Relaxed point defects in MgPd (Pm-3m)

Each is one defect in a periodic cell, named by the atoms that it adds and removes. Nearby atoms may have rearranged, and its site needn't be the most stable one. Unless it was free, the lattice is the bulk crystal's, which may come from another functional.

One Pd vacancy (Mg27Pd26), relaxed in r2SCAN:
53
Lattice="9.4649 0 0 0 9.4649 0 0 0 9.4649" pbc="T T T"
Mg 0.026 0.026 0.026
Mg 3.129 0.026 0.026
Mg 0.026 3.129 0.026
Mg 3.129 3.129 0.026
Mg 6.31 6.31 0.012
Pd 4.762 1.577 1.577
Pd 7.858 1.577 1.577
Pd 4.717 4.717 1.577
Pd 7.902 4.717 1.577
Pd 1.577 4.762 1.577
Pd 1.577 7.858 1.577
Pd 4.717 7.902 1.577
Pd 7.902 7.902 1.577
Mg 0.026 0.026 3.129
Mg 3.129 0.026 3.129
Mg 0.026 3.129 3.129
Mg 3.129 3.129 3.129
Mg 6.31 6.31 3.143
Mg 6.31 3.16 3.16
Mg 3.16 6.31 3.16
Mg 9.46 6.31 3.16
Mg 6.31 9.46 3.16
Pd 4.717 1.577 4.717
Pd 7.902 1.577 4.717
Pd 1.577 4.717 4.717
Pd 4.729 4.729 4.729
Pd 7.891 4.729 4.729
Pd 1.577 7.902 4.717
Pd 4.729 7.891 4.729
Pd 7.891 7.891 4.729
Pd 1.577 1.577 4.762
Mg 6.31 0.012 6.31
Mg 6.31 3.143 6.31
Mg 3.16 3.16 6.31
Mg 9.46 3.16 6.31
Mg 0.012 6.31 6.31
Mg 3.143 6.31 6.31
Mg 6.31 6.31 6.31
Mg 3.16 9.46 6.31
Mg 9.46 9.46 6.31
Pd 1.577 1.577 7.858
Pd 4.717 1.577 7.902
Pd 7.902 1.577 7.902
Pd 1.577 4.717 7.902
Pd 4.729 4.729 7.891
Pd 7.891 4.729 7.891
Pd 1.577 7.902 7.902
Pd 4.729 7.891 7.891
Pd 7.891 7.891 7.891
Mg 6.31 3.16 9.46
Mg 3.16 6.31 9.46
Mg 9.46 6.31 9.46
Mg 6.31 9.46 9.46
